Relaxed structures from a DFT study of Bi on Ir's site at the 1/2⟨110⟩ edge dislocation in Ir (Fm-3m)

They can include metastable forms and reference structures, such as a clean host or a free molecule. Learned potentials proposed many of the starting structures, and made any amorphous part.

The defect in the dipole's cell (BiIr743), relaxed in PBEsol with the first 502 atoms held:
744
Lattice="42.242 0 0 0.0701 26.5451 2.3458 0 0 9.383" pbc="T T T"
Ir 19.674 1.133 0.743
Ir 16.853 1.278 0.72
Ir 14.026 1.4 0.69
Ir 28.224 7.383 0.734
Ir 30.926 7.353 0.733
Ir 33.63 7.372 0.733
Ir 36.332 7.435 0.734
Ir 25.526 7.457 0.736
Ir 39.026 7.532 0.736
Ir 22.84 7.565 0.741
Ir 41.702 7.654 0.747
Ir 30.897 0.72 0.81
Ir 33.708 0.748 0.805
Ir 28.086 0.762 0.802
Ir 36.507 0.834 0.788
Ir 25.286 0.861 0.784
Ir 22.484 0.992 0.763
Ir 39.303 0.955 0.769
Ir 42.103 1.085 0.75
Ir 20.177 7.7 0.76
Ir 2.107 7.796 0.775
Ir 17.555 7.863 0.803
Ir 4.707 7.96 0.83
Ir 7.276 8.044 0.896
Ir 9.841 8.022 0.949
Ir 12.414 8.031 0.931
Ir 14.977 8.009 0.867
Ir 6.8 3.602 1.431
Ir 9.733 3.622 1.377
Ir 12.665 3.618 1.392
Ir 26.747 3.003 1.547
Ir 23.969 3.109 1.533
Ir 37.836 3.08 1.538
Ir 21.181 3.238 1.515
Ir 40.616 3.198 1.523
Ir 1.162 3.329 1.503
Ir 18.383 3.382 1.49
Ir 3.962 3.468 1.474
Ir 15.565 3.534 1.456
Ir 26.924 9.634 1.507
Ir 29.598 9.582 1.502
Ir 32.273 9.576 1.502
Ir 34.949 9.616 1.505
Ir 24.257 9.728 1.515
Ir 37.622 9.698 1.511
Ir 40.283 9.813 1.522
Ir 0.686 9.95 1.541
Ir 21.604 9.854 1.529
Ir 32.251 16.246 1.454
Ir 27.051 16.293 1.478
Ir 29.657 16.252 1.456
Ir 34.857 16.272 1.474
Ir 24.436 16.409 1.514
Ir 37.472 16.372 1.509
Ir 21.813 16.566 1.547
Ir 29.52 2.937 1.554
Ir 32.292 2.931 1.555
Ir 35.063 2.984 1.55
Ir 18.97 10.005 1.554
Ir 13.737 10.248 1.623
Ir 16.351 10.158 1.589
Ir 19.172 16.71 1.567
Ir 8.284 5.759 2.011
Ir 11.192 5.761 1.983
Ir 14.15 5.728 2.069
Ir 30.959 18.503 2.138
Ir 17.116 5.632 2.23
Ir 5.264 5.703 2.182
Ir 25.824 18.547 2.247
Ir 28.391 18.484 2.179
Ir 33.528 18.474 2.174
Ir 36.094 18.517 2.24
Ir 30.916 5.138 2.314
Ir 25.435 5.249 2.306
Ir 28.178 5.171 2.312
Ir 33.652 5.159 2.313
Ir 36.393 5.227 2.308
Ir 39.138 5.327 2.3
Ir 22.684 5.359 2.296
Ir 41.892 5.447 2.288
Ir 19.923 5.49 2.277
Ir 2.424 5.579 2.26
Ir 28.289 11.823 2.272
Ir 30.942 11.795 2.265
Ir 33.597 11.81 2.27
Ir 25.635 11.898 2.285
Ir 36.253 11.873 2.282
Ir 22.99 12.017 2.301
Ir 38.904 11.98 2.296
Ir 20.355 12.164 2.323
Ir 23.235 18.714 2.306
Ir 20.597 18.867 2.339
Ir 21.048 25.434 2.341
Ir 18.241 25.573 2.321
Ir 17.726 12.317 2.352
Ir 29.523 25.076 2.418
Ir 32.396 25.071 2.42
Ir 35.229 25.132 2.395
Ir 26.69 25.154 2.39
Ir 23.864 25.29 2.364
Ir 38.052 25.254 2.368
Ir 29.635 14.025 3.025
Ir 32.262 14.019 3.023
Ir 27.004 14.073 3.048
Ir 34.894 14.053 3.044
Ir 26.686 0.806 3.139
Ir 35.109 0.785 3.143
Ir 23.885 0.924 3.119
Ir 37.904 0.892 3.124
Ir 40.702 1.019 3.105
Ir 21.08 1.062 3.099
Ir 18.266 1.205 3.077
Ir 15.44 1.345 3.052
Ir 26.874 7.415 3.08
Ir 29.575 7.362 3.079
Ir 32.278 7.357 3.079
Ir 34.981 7.399 3.079
Ir 24.181 7.507 3.083
Ir 37.68 7.48 3.08
Ir 21.505 7.63 3.094
Ir 40.367 7.59 3.086
Ir 0.788 7.722 3.104
Ir 18.86 7.777 3.123
Ir 3.413 7.877 3.145
Ir 37.529 14.145 3.074
Ir 24.372 14.179 3.08
Ir 21.742 14.33 3.109
Ir 19.109 14.479 3.132
Ir 19.435 21.139 3.143
Ir 29.49 0.733 3.153
Ir 32.305 0.725 3.155
Ir 16.264 7.949 3.179
Ir 5.994 8.019 3.209
Ir 13.695 8.034 3.247
Ir 36.879 20.834 3.233
Ir 25.017 20.865 3.222
Ir 22.2 21.005 3.166
Ir 8.557 8.041 3.273
Ir 11.129 8.018 3.297
Ir 28.017 20.781 3.396
Ir 33.872 20.767 3.407
Ir 30.95 20.757 3.455
Ir 8.262 3.624 3.741
Ir 11.193 3.619 3.722
Ir 19.783 3.308 3.849
Ir 2.56 3.398 3.836
Ir 5.374 3.54 3.803
Ir 16.979 3.456 3.82
Ir 14.134 3.597 3.773
Ir 28.261 9.602 3.85
Ir 30.936 9.573 3.847
Ir 33.611 9.59 3.849
Ir 30.954 16.247 3.798
Ir 25.744 16.341 3.842
Ir 28.356 16.264 3.81
Ir 33.552 16.252 3.807
Ir 36.164 16.313 3.837
Ir 30.906 2.926 3.9
Ir 28.134 2.964 3.897
Ir 33.677 2.951 3.899
Ir 36.449 3.028 3.89
Ir 25.36 3.052 3.886
Ir 39.225 3.137 3.877
Ir 22.576 3.172 3.871
Ir 42.009 3.262 3.859
Ir 25.59 9.676 3.856
Ir 36.286 9.652 3.853
Ir 22.928 9.787 3.867
Ir 38.954 9.752 3.861
Ir 20.285 9.927 3.886
Ir 41.608 9.879 3.876
Ir 17.659 10.085 3.916
Ir 38.783 16.446 3.872
Ir 23.126 16.487 3.878
Ir 20.495 16.641 3.904
Ir 17.845 16.773 3.92
Ir 20.944 23.258 3.926
Ir 18.154 23.39 3.906
Ir 15.043 10.213 3.953
Ir 35.338 22.936 3.996
Ir 26.57 22.961 3.989
Ir 23.743 23.113 3.952
Ir 38.165 23.075 3.957
Ir 29.488 22.9 4.053
Ir 32.415 22.896 4.056
Ir 9.744 5.763 4.33
Ir 6.777 5.737 4.43
Ir 12.648 5.752 4.35
Ir 15.676 5.691 4.517
Ir 29.673 18.494 4.498
Ir 32.246 18.492 4.493
Ir 24.061 5.301 4.647
Ir 37.765 5.274 4.65
Ir 21.305 5.423 4.634
Ir 40.514 5.385 4.641
Ir 1.031 5.513 4.623
Ir 3.833 5.646 4.58
Ir 18.526 5.561 4.604
Ir 29.616 11.803 4.613
Ir 32.269 11.797 4.612
Ir 34.925 11.836 4.621
Ir 26.962 11.855 4.624
Ir 37.58 11.921 4.634
Ir 24.311 11.953 4.638
Ir 27.109 18.498 4.558
Ir 34.81 18.48 4.551
Ir 24.535 18.626 4.624
Ir 37.382 18.587 4.618
Ir 29.547 5.148 4.66
Ir 32.284 5.142 4.66
Ir 26.807 5.205 4.655
Ir 35.022 5.188 4.657
Ir 40.225 12.045 4.651
Ir 21.671 12.089 4.657
Ir 19.04 12.241 4.683
Ir 16.41 12.382 4.713
Ir 21.922 18.794 4.672
Ir 19.265 18.933 4.693
Ir 25.277 25.217 4.721
Ir 36.641 25.188 4.726
Ir 39.46 25.323 4.703
Ir 22.454 25.363 4.698
Ir 19.644 25.504 4.677
Ir 16.84 25.638 4.656
Ir 28.104 25.104 4.752
Ir 30.959 25.069 4.769
Ir 33.817 25.09 4.755
Ir 19.675 1.132 5.434
Ir 42.103 1.085 5.442
Ir 16.853 1.279 5.411
Ir 14.027 1.4 5.381
Ir 28.224 7.383 5.425
Ir 30.926 7.353 5.424
Ir 33.63 7.372 5.425
Ir 36.332 7.435 5.425
Ir 25.526 7.457 5.427
Ir 39.026 7.532 5.428
Ir 22.84 7.565 5.433
Ir 41.702 7.653 5.439
Ir 28.32 14.043 5.38
Ir 30.949 14.017 5.367
Ir 33.577 14.03 5.377
Ir 25.687 14.118 5.41
Ir 36.212 14.091 5.404
Ir 38.845 14.211 5.434
Ir 23.057 14.252 5.441
Ir 30.897 0.719 5.501
Ir 33.708 0.748 5.496
Ir 28.086 0.762 5.494
Ir 36.507 0.834 5.479
Ir 25.286 0.861 5.475
Ir 22.484 0.992 5.455
Ir 39.303 0.955 5.46
Ir 20.177 7.7 5.451
Ir 2.107 7.796 5.467
Ir 17.555 7.863 5.494
Ir 4.706 7.96 5.521
Ir 20.427 14.406 5.467
Ir 17.789 14.546 5.487
Ir 23.603 20.935 5.532
Ir 38.296 20.897 5.538
Ir 20.814 21.075 5.497
Ir 18.057 21.2 5.483
Ir 7.276 8.044 5.588
Ir 9.841 8.022 5.641
Ir 12.414 8.031 5.622
Ir 14.977 8.009 5.559
Ir 26.485 20.814 5.643
Ir 35.393 20.793 5.664
Ir 29.5 20.763 5.789
Ir 32.4 20.757 5.793
Ir 15.564 3.534 6.148
Ir 6.8 3.602 6.122
Ir 9.733 3.622 6.068
Ir 12.665 3.618 6.084
Ir 32.252 16.246 6.146
Ir 29.657 16.252 6.147
Ir 29.52 2.937 6.245
Ir 32.292 2.931 6.246
Ir 26.747 3.003 6.238
Ir 35.063 2.984 6.241
Ir 23.969 3.109 6.225
Ir 37.836 3.08 6.229
Ir 21.181 3.238 6.207
Ir 40.616 3.198 6.214
Ir 1.162 3.329 6.194
Ir 18.384 3.381 6.181
Ir 3.962 3.468 6.166
Ir 26.924 9.634 6.198
Ir 29.598 9.582 6.194
Ir 32.273 9.576 6.193
Ir 34.949 9.616 6.197
Ir 24.257 9.728 6.206
Ir 37.622 9.698 6.203
Ir 40.283 9.813 6.213
Ir 0.686 9.95 6.232
Ir 21.604 9.854 6.221
Ir 18.97 10.005 6.245
Ir 27.051 16.293 6.17
Ir 34.857 16.272 6.165
Ir 24.436 16.409 6.206
Ir 37.472 16.372 6.201
Ir 21.813 16.566 6.238
Ir 13.737 10.248 6.314
Ir 16.351 10.158 6.28
Ir 19.172 16.71 6.259
Ir 25.15 23.037 6.315
Ir 36.757 23.004 6.319
Ir 22.343 23.187 6.283
Ir 19.548 23.326 6.261
Ir 28.011 22.911 6.367
Ir 30.954 22.9 6.408
Ir 33.889 22.899 6.375
Ir 8.284 5.759 6.702
Ir 11.192 5.761 6.675
Ir 14.15 5.728 6.76
Ir 30.959 18.503 6.829
Ir 17.116 5.632 6.922
Ir 5.264 5.703 6.873
Ir 25.824 18.547 6.938
Ir 28.391 18.484 6.871
Ir 33.528 18.475 6.865
Ir 36.094 18.518 6.931
Ir 30.916 5.138 7.006
Ir 25.435 5.249 6.998
Ir 28.178 5.17 7.004
Ir 33.652 5.159 7.005
Ir 36.393 5.227 7
Ir 39.138 5.327 6.992
Ir 22.684 5.359 6.987
Ir 41.892 5.447 6.98
Ir 19.923 5.49 6.968
Ir 2.424 5.579 6.952
Ir 28.289 11.823 6.963
Ir 30.942 11.795 6.957
Ir 33.597 11.81 6.962
Ir 25.635 11.898 6.976
Ir 36.253 11.873 6.973
Ir 22.99 12.017 6.993
Ir 38.904 11.98 6.988
Ir 20.355 12.164 7.015
Ir 17.726 12.317 7.043
Ir 23.235 18.714 6.997
Ir 20.597 18.867 7.031
Ir 21.048 25.434 7.033
Ir 18.241 25.573 7.013
Ir 29.523 25.076 7.109
Ir 32.396 25.071 7.111
Ir 35.229 25.132 7.087
Ir 26.691 25.154 7.082
Ir 23.864 25.29 7.055
Ir 38.052 25.254 7.06
Ir 15.44 1.345 7.743
Ir 29.635 14.025 7.717
Ir 32.262 14.019 7.715
Ir 27.004 14.073 7.74
Ir 34.894 14.053 7.735
Ir 29.49 0.733 7.845
Ir 32.305 0.726 7.846
Ir 26.686 0.806 7.831
Ir 35.109 0.785 7.834
Ir 23.885 0.924 7.811
Ir 37.904 0.892 7.816
Ir 40.702 1.019 7.797
Ir 21.08 1.062 7.791
Ir 18.266 1.205 7.769
Ir 26.874 7.415 7.772
Ir 29.575 7.362 7.77
Ir 32.278 7.357 7.77
Ir 34.981 7.399 7.771
Ir 24.181 7.507 7.775
Ir 37.68 7.48 7.772
Ir 21.505 7.63 7.786
Ir 40.367 7.59 7.777
Ir 0.788 7.722 7.796
Ir 18.86 7.777 7.815
Ir 3.413 7.877 7.837
Ir 37.529 14.145 7.766
Ir 24.372 14.179 7.771
Ir 21.742 14.33 7.801
Ir 19.109 14.479 7.824
Ir 19.435 21.139 7.835
Ir 16.264 7.949 7.87
Ir 5.994 8.019 7.9
Ir 13.695 8.034 7.938
Ir 36.879 20.834 7.925
Ir 25.017 20.865 7.913
Ir 22.2 21.005 7.857
Ir 8.558 8.041 7.964
Ir 11.129 8.018 7.988
Ir 28.017 20.781 8.088
Ir 30.95 20.757 8.147
Ir 33.872 20.767 8.099
Ir 8.262 3.625 8.433
Ir 11.194 3.619 8.413
Ir 19.783 3.308 8.541
Ir 2.56 3.398 8.527
Ir 5.374 3.54 8.494
Ir 16.979 3.456 8.511
Ir 14.134 3.597 8.465
Ir 28.261 9.602 8.542
Ir 30.935 9.573 8.539
Ir 33.611 9.59 8.54
Ir 25.59 9.676 8.547
Ir 36.286 9.652 8.545
Ir 30.954 16.247 8.49
Ir 25.744 16.341 8.533
Ir 28.356 16.264 8.501
Ir 33.552 16.252 8.499
Ir 36.164 16.312 8.528
Ir 30.906 2.926 8.592
Ir 28.134 2.964 8.589
Ir 33.677 2.951 8.591
Ir 36.449 3.028 8.582
Ir 25.359 3.052 8.578
Ir 39.225 3.137 8.568
Ir 22.576 3.172 8.562
Ir 42.009 3.262 8.551
Ir 22.928 9.787 8.558
Ir 38.954 9.752 8.553
Ir 20.285 9.927 8.577
Ir 41.608 9.879 8.567
Ir 17.659 10.085 8.608
Ir 15.043 10.213 8.644
Ir 38.783 16.446 8.564
Ir 23.126 16.487 8.569
Ir 20.495 16.641 8.596
Ir 17.845 16.773 8.612
Ir 23.743 23.113 8.644
Ir 38.165 23.075 8.649
Ir 20.944 23.258 8.617
Ir 18.154 23.39 8.598
Ir 29.487 22.9 8.744
Ir 32.415 22.896 8.747
Ir 35.338 22.936 8.687
Ir 26.57 22.961 8.68
Ir 9.744 5.764 9.022
Ir 12.648 5.752 9.041
Ir 6.776 5.737 9.122
Ir 15.676 5.691 9.209
Ir 27.109 18.498 9.25
Ir 29.673 18.494 9.189
Ir 32.246 18.492 9.185
Ir 34.81 18.48 9.243
Ir 26.807 5.205 9.347
Ir 35.022 5.188 9.348
Ir 24.061 5.301 9.339
Ir 37.765 5.274 9.342
Ir 21.305 5.423 9.326
Ir 40.515 5.385 9.332
Ir 1.031 5.513 9.315
Ir 3.833 5.646 9.271
Ir 18.526 5.561 9.295
Ir 29.616 11.803 9.304
Ir 32.269 11.797 9.303
Ir 34.925 11.836 9.313
Ir 26.962 11.855 9.315
Ir 37.58 11.921 9.326
Ir 24.311 11.953 9.33
Ir 40.225 12.045 9.342
Ir 21.671 12.089 9.349
Ir 24.535 18.626 9.316
Ir 37.382 18.586 9.31
Ir 16.84 25.638 9.348
Ir 29.547 5.148 9.351
Ir 32.284 5.142 9.352
Ir 19.04 12.241 9.374
Ir 16.41 12.382 9.404
Ir 21.922 18.794 9.363
Ir 19.265 18.933 9.385
Ir 28.104 25.105 9.444
Ir 33.817 25.09 9.447
Ir 25.277 25.217 9.413
Ir 36.641 25.188 9.417
Ir 39.46 25.323 9.395
Ir 22.454 25.363 9.389
Ir 19.644 25.504 9.369
Ir 30.959 25.069 9.461
Ir 28.32 14.043 10.071
Ir 30.949 14.017 10.059
Ir 33.577 14.03 10.068
Ir 25.687 14.118 10.101
Ir 36.212 14.091 10.096
Ir 38.845 14.211 10.126
Ir 23.057 14.252 10.132
Ir 20.427 14.406 10.159
Ir 17.789 14.546 10.179
Ir 23.603 20.935 10.224
Ir 38.296 20.897 10.23
Ir 20.814 21.075 10.189
Ir 18.057 21.2 10.175
Ir 26.485 20.814 10.335
Ir 35.392 20.793 10.356
Ir 29.5 20.763 10.481
Ir 32.401 20.757 10.484
Ir 25.15 23.037 11.006
Ir 36.757 23.004 11.011
Ir 22.343 23.187 10.975
Ir 19.548 23.326 10.952
Ir 28.011 22.911 11.059
Ir 30.954 22.9 11.099
Ir 33.889 22.899 11.067
Ir 2.663 1.224 0.731
Ir 5.487 1.356 0.705
Ir 8.315 1.443 0.677
Ir 11.186 1.454 0.669
Ir 40.091 16.52 1.542
Ir 3.312 10.096 1.571
Ir 5.931 10.219 1.608
Ir 8.541 10.266 1.634
Ir 11.138 10.267 1.639
Ir 0.483 16.659 1.563
Ir 3.135 16.778 1.577
Ir 5.784 16.815 1.57
Ir 16.518 16.827 1.58
Ir 8.523 16.877 1.575
Ir 11.182 16.939 1.589
Ir 13.851 16.905 1.585
Ir 41.543 12.114 2.316
Ir 1.934 12.258 2.34
Ir 38.677 18.671 2.3
Ir 41.31 18.821 2.337
Ir 40.861 25.391 2.347
Ir 1.42 25.525 2.328
Ir 4.216 25.657 2.307
Ir 15.443 25.698 2.3
Ir 7.017 25.757 2.288
Ir 12.643 25.782 2.283
Ir 4.567 12.386 2.371
Ir 15.095 12.432 2.384
Ir 7.204 12.469 2.401
Ir 9.837 12.494 2.418
Ir 12.464 12.488 2.41
Ir 1.709 18.949 2.352
Ir 4.353 19.049 2.355
Ir 17.928 18.993 2.352
Bi 7.13 19.147 2.36
Ir 15.237 19.092 2.356
Ir 9.91 19.171 2.358
Ir 12.566 19.151 2.358
Ir 6.9 1.408 3.035
Ir 12.612 1.438 3.023
Ir 9.747 1.455 3.014
Ir 1.262 1.154 3.087
Ir 4.072 1.293 3.065
Ir 40.159 14.283 3.102
Ir 0.551 14.428 3.126
Ir 3.193 14.557 3.145
Ir 16.467 14.604 3.149
Ir 0.216 21.097 3.148
Ir 2.964 21.217 3.135
Ir 13.948 21.343 3.127
Ir 16.688 21.254 3.132
Ir 5.679 21.37 3.147
Ir 8.512 21.44 3.141
Ir 11.218 21.389 3.122
Ir 5.845 14.645 3.162
Ir 8.508 14.701 3.173
Ir 11.161 14.721 3.173
Ir 13.815 14.686 3.164
Ir 39.695 20.964 3.17
Ir 2.001 10.023 3.901
Ir 4.622 10.168 3.936
Ir 41.409 16.593 3.901
Ir 1.812 16.727 3.917
Ir 4.482 16.838 3.926
Ir 9.831 16.948 3.934
Ir 12.512 16.932 3.933
Ir 15.183 16.872 3.929
Ir 40.959 23.215 3.931
Ir 1.497 23.346 3.912
Ir 4.262 23.483 3.904
Ir 15.378 23.503 3.892
Ir 7.058 23.565 3.885
Ir 9.854 23.622 3.888
Ir 12.612 23.581 3.884
Ir 7.238 10.253 3.97
Ir 9.841 10.271 3.985
Ir 12.436 10.264 3.979
Ir 7.154 16.849 3.976
Ir 5.618 25.714 4.644
Ir 14.045 25.749 4.638
Ir 8.419 25.792 4.628
Ir 11.234 25.801 4.626
Ir 0.619 12.186 4.673
Ir 3.251 12.33 4.7
Ir 5.885 12.435 4.732
Ir 13.778 12.467 4.745
Ir 39.985 18.75 4.668
Ir 0.391 18.888 4.695
Ir 3.069 19.007 4.71
Ir 16.587 19.046 4.7
Ir 13.897 19.127 4.706
Ir 11.196 19.167 4.712
Ir 42.261 25.46 4.684
Ir 2.82 25.589 4.664
Ir 8.522 12.487 4.758
Ir 11.149 12.499 4.762
Ir 5.742 19.094 4.761
Ir 8.518 19.156 4.762
Ir 2.666 1.222 5.422
Ir 5.488 1.357 5.395
Ir 8.314 1.444 5.365
Ir 11.183 1.452 5.36
Ir 41.476 14.356 5.461
Ir 1.871 14.495 5.482
Ir 4.519 14.613 5.5
Ir 7.176 14.668 5.528
Ir 9.833 14.722 5.52
Ir 12.488 14.709 5.515
Ir 15.141 14.651 5.502
Ir 41.083 21.031 5.501
Ir 1.594 21.157 5.486
Ir 4.338 21.273 5.479
Ir 7.096 21.346 5.462
Ir 15.316 21.302 5.474
Ir 9.847 21.393 5.47
Ir 12.579 21.37 5.469
Ir 40.093 16.521 6.234
Ir 5.669 23.515 6.23
Ir 13.993 23.547 6.232
Ir 16.766 23.45 6.244
Ir 8.449 23.586 6.221
Ir 11.225 23.598 6.232
Ir 3.312 10.098 6.263
Ir 5.931 10.219 6.301
Ir 8.541 10.266 6.327
Ir 11.137 10.27 6.33
Ir 0.487 16.662 6.255
Ir 3.141 16.782 6.268
Ir 16.516 16.827 6.271
Ir 5.814 16.874 6.287
Ir 8.497 16.93 6.291
Ir 11.176 16.941 6.28
Ir 13.848 16.907 6.277
Ir 39.563 23.146 6.288
Ir 0.11 23.281 6.266
Ir 2.888 23.408 6.253
Ir 41.543 12.114 7.007
Ir 1.934 12.257 7.031
Ir 38.676 18.672 6.992
Ir 41.306 18.822 7.029
Ir 1.723 18.949 7.044
Ir 17.929 18.994 7.044
Ir 4.395 19.056 7.048
Ir 7.128 19.133 7.05
Ir 15.241 19.091 7.048
Ir 12.551 19.152 7.049
Ir 40.861 25.391 7.039
Ir 1.419 25.526 7.021
Ir 4.218 25.653 7
Ir 15.443 25.697 6.992
Ir 7.017 25.751 6.982
Ir 9.828 25.805 6.971
Ir 12.643 25.783 6.977
Ir 4.567 12.39 7.061
Ir 15.095 12.432 7.075
Ir 7.204 12.474 7.09
Ir 9.836 12.498 7.108
Ir 12.464 12.487 7.101
Ir 9.866 19.168 7.05
Ir 6.901 1.409 7.726
Ir 12.613 1.438 7.713
Ir 9.743 1.454 7.705
Ir 1.262 1.154 7.777
Ir 4.076 1.292 7.755
Ir 40.16 14.283 7.794
Ir 0.551 14.427 7.817
Ir 3.191 14.557 7.833
Ir 16.467 14.604 7.841
Ir 0.22 21.095 7.838
Ir 2.97 21.216 7.829
Ir 5.719 21.315 7.809
Ir 13.944 21.341 7.818
Ir 16.686 21.254 7.824
Ir 8.47 21.378 7.804
Ir 11.21 21.387 7.816
Ir 5.845 14.655 7.856
Ir 8.508 14.71 7.866
Ir 11.164 14.72 7.861
Ir 13.816 14.685 7.854
Ir 39.698 20.964 7.861
Ir 2.001 10.023 8.592
Ir 4.621 10.166 8.626
Ir 41.409 16.593 8.591
Ir 1.811 16.725 8.61
Ir 4.472 16.828 8.618
Ir 7.155 16.915 8.633
Ir 9.842 16.937 8.627
Ir 12.514 16.931 8.626
Ir 15.184 16.871 8.62
Ir 40.96 23.215 8.622
Ir 1.502 23.345 8.603
Ir 4.282 23.463 8.586
Ir 15.377 23.503 8.583
Ir 7.059 23.576 8.557
Ir 9.834 23.599 8.57
Ir 12.607 23.579 8.575
Ir 7.238 10.254 8.659
Ir 9.842 10.269 8.676
Ir 12.435 10.264 8.67
Ir 5.739 19.096 9.338
Ir 8.517 19.159 9.337
Ir 5.615 25.712 9.335
Ir 14.043 25.746 9.328
Ir 8.422 25.791 9.318
Ir 11.235 25.801 9.318
Ir 0.618 12.184 9.364
Ir 3.252 12.332 9.393
Ir 5.886 12.432 9.422
Ir 8.521 12.483 9.448
Ir 13.779 12.465 9.435
Ir 39.985 18.75 9.36
Ir 0.39 18.888 9.381
Ir 3.068 19.005 9.385
Ir 16.587 19.046 9.392
Ir 13.897 19.127 9.392
Ir 11.196 19.166 9.387
Ir 42.263 25.458 9.375
Ir 2.82 25.589 9.356
Ir 11.15 12.501 9.454
Ir 7.097 21.412 10.116
Ir 41.475 14.355 10.152
Ir 1.866 14.493 10.172
Ir 4.507 14.588 10.184
Ir 15.142 14.65 10.193
Ir 7.177 14.678 10.201
Ir 9.843 14.699 10.205
Ir 12.492 14.708 10.205
Ir 41.084 21.031 10.192
Ir 1.595 21.156 10.179
Ir 4.352 21.264 10.17
Ir 15.315 21.302 10.165
Ir 9.835 21.384 10.16
Ir 12.578 21.367 10.162
Ir 2.892 23.406 10.939
Ir 5.667 23.523 10.925
Ir 13.992 23.546 10.923
Ir 16.766 23.45 10.936
Ir 8.45 23.595 10.916
Ir 11.222 23.598 10.918
Ir 39.563 23.146 10.98
Ir 0.111 23.281 10.957
Ir 9.828 25.809 11.662
